Relaxed structures: GaAs0.625Sb0.375/Cd0.5Mg0.5S0.3125Se0.6875 on Hg0.1875Cd0.8125S(110)

Each layer is strained to the substrate's lattice, and an alloy is one quasirandom cell.

Bulk Cd0.5Mg0.5S0.3125Se0.6875, strained in its (110) plane (8 Cd, 8 Mg, 5 S and 11 Se atoms), relaxed in r2SCAN+rVV10:
32
Lattice="8.3028 0 0 0 11.742 0 0 0 8.4937" pbc="T T T"
Mg 4.154 0.079 1.077
Cd 8.281 0.104 1.143
S 2.093 4.314 1.143
S 6.227 4.268 1.091
Cd -0.001 5.742 1.091
Cd 4.171 5.792 1.138
Se 2.118 10.322 1.095
Se 6.165 10.265 1.139
Mg 6.282 2.939 3.146
Se 4.146 1.526 3.172
S 0.012 1.581 3.235
Mg 2.032 2.971 3.199
S 4.196 7.262 3.23
Se 8.241 7.329 3.181
Cd 2.14 8.76 3.207
Mg 6.126 8.757 3.203
Mg 8.295 0.127 5.21
S 2.141 4.369 5.222
Mg 4.093 5.838 5.213
Se 6.235 10.332 5.218
Mg 4.161 0.077 5.272
Se 6.149 4.319 5.296
Cd 0.032 5.776 5.296
Se 2.068 10.378 5.288
Se 4.212 1.449 7.43
Se 8.274 1.503 7.385
Cd 2.114 3.044 7.417
Se 4.151 7.199 7.389
Cd 2.097 8.843 7.426
Cd 6.21 8.855 7.405
Mg 6.225 3 7.491
Se 0.004 7.267 7.451

A superlattice of the two layers (20 As, 16 Cd, 32 Ga, 16 Mg, 10 S, 12 Sb and 22 Se atoms), relaxed in r2SCAN:
128
Lattice="8.3028 0 0 0 11.742 0 0 0 33.4006" pbc="T T T"
As 6.254 4.478 0.972
Ga 4.173 5.807 0.983
Sb 6.235 10.415 1.009
Ga 0.073 0.16 1.108
As 2.066 4.521 1.077
As 2.053 10.485 1.063
Ga 4.064 0.125 1.204
Ga 8.293 5.872 1.166
As 0.019 1.71 3.03
Ga 6.231 3.062 2.963
Sb 4.125 7.479 2.981
Ga 1.981 9.003 3
As 4.129 1.706 3.094
Ga 2.068 3.125 3.094
As 0.046 7.458 3.081
Ga 6.34 8.878 3.095
Ga 0.001 0.372 5.12
Sb 6.251 4.533 5.138
Ga 4.03 5.923 5.076
Ga 4.151 0.31 5.155
As 2.036 4.512 5.157
Ga 0.107 6.073 5.151
Sb 2.041 10.499 5.156
Sb 6.265 10.49 5.152
As 0.026 1.695 7.212
As 4.126 1.687 7.226
Ga 2.064 3.117 7.218
As 0.048 7.459 7.221
Sb 4.126 7.454 7.186
Ga 6.335 8.881 7.212
Ga 6.239 3.034 7.295
Ga 1.992 8.993 7.308
Ga 4.051 0.214 9.232
Ga 0.09 0.255 9.227
Ga 4.156 5.835 9.229
Ga 0.011 5.981 9.227
As 2.04 10.501 9.248
As 2.054 4.526 9.258
As 6.26 4.52 9.251
Sb 6.252 10.474 9.279
As 0.031 1.691 11.243
As 4.125 1.692 11.234
Ga 6.243 3.031 11.21
As 0.049 7.46 11.232
Ga 1.991 8.998 11.195
Ga 2.064 3.122 11.306
Sb 4.122 7.455 11.272
Ga 6.334 8.874 11.348
Ga 4.153 0.337 13.304
Ga 0.003 0.368 13.323
Ga 0.101 6.091 13.297
Sb 2.054 10.507 13.349
As 2.034 4.522 13.383
Sb 6.253 4.549 13.362
Ga 4.034 5.928 13.374
Sb 6.256 10.502 13.405
As 4.137 1.62 15.393
As 0.009 1.667 15.394
Ga 2.084 3.008 15.372
Ga 6.213 2.958 15.447
As 0.031 7.447 15.351
Ga 6.317 8.846 15.432
Ga 2.009 8.879 15.411
Sb 4.142 7.389 15.514
Cd 0.01 5.709 17.303
Mg 4.163 11.696 17.409
Cd 8.291 0.084 17.467
S 2.057 4.139 17.467
S 6.26 4.129 17.503
Se 6.216 10.132 17.547
Se 2.088 10.192 17.488
Cd 4.16 5.639 17.623
Mg 6.286 2.742 19.544
Se 8.256 7.138 19.545
Se 4.141 1.345 19.554
Mg 2.023 2.797 19.561
Cd 2.144 8.586 19.61
Mg 6.153 8.568 19.611
S 0.016 1.411 19.675
S 4.206 7.104 19.743
S 2.14 4.192 21.587
Se 6.233 10.168 21.599
Mg 8.286 11.692 21.637
Se 6.149 4.14 21.682
Cd 0.03 5.608 21.68
Mg 4.093 5.648 21.68
Se 2.074 10.23 21.675
Mg 4.173 11.665 21.683
Se 4.209 1.287 23.843
Se 8.256 1.34 23.795
Cd 2.101 2.872 23.792
Se 4.139 7.036 23.821
Se 0.002 7.096 23.845
Cd 2.089 8.692 23.816
Cd 6.205 8.685 23.783
Mg 6.214 2.847 23.887
S 2.08 4.141 26.019
S 6.224 4.104 25.98
Cd 8.297 5.592 26.006
Se 6.166 10.103 26.005
Se 2.12 10.164 25.987
Mg 4.159 11.66 25.994
Cd 4.159 5.621 26.055
Cd 8.281 11.688 26.05
Mg 6.273 2.754 28.015
Se 4.137 1.352 28.105
Mg 2.024 2.798 28.068
S 4.204 7.103 28.135
Se 8.249 7.161 28.121
Cd 2.147 8.607 28.104
Mg 6.139 8.587 28.053
S 0.006 1.41 28.155
Se 6.224 10.182 30.034
S 2.132 4.208 30.066
Se 6.154 4.154 30.149
Mg 4.086 5.652 30.092
Mg 8.292 11.68 30.123
Se 2.072 10.218 30.189
Mg 4.159 11.66 30.231
Cd 0.036 5.621 30.263
Se 4.103 7.072 32.243
Cd 6.194 8.727 32.248
Se 8.298 1.353 32.312
Mg 6.231 2.86 32.343
Cd 2.076 3.018 32.345
Se 4.159 1.343 32.413
Se 0.031 7.147 32.439
Cd 2.1 8.836 32.452
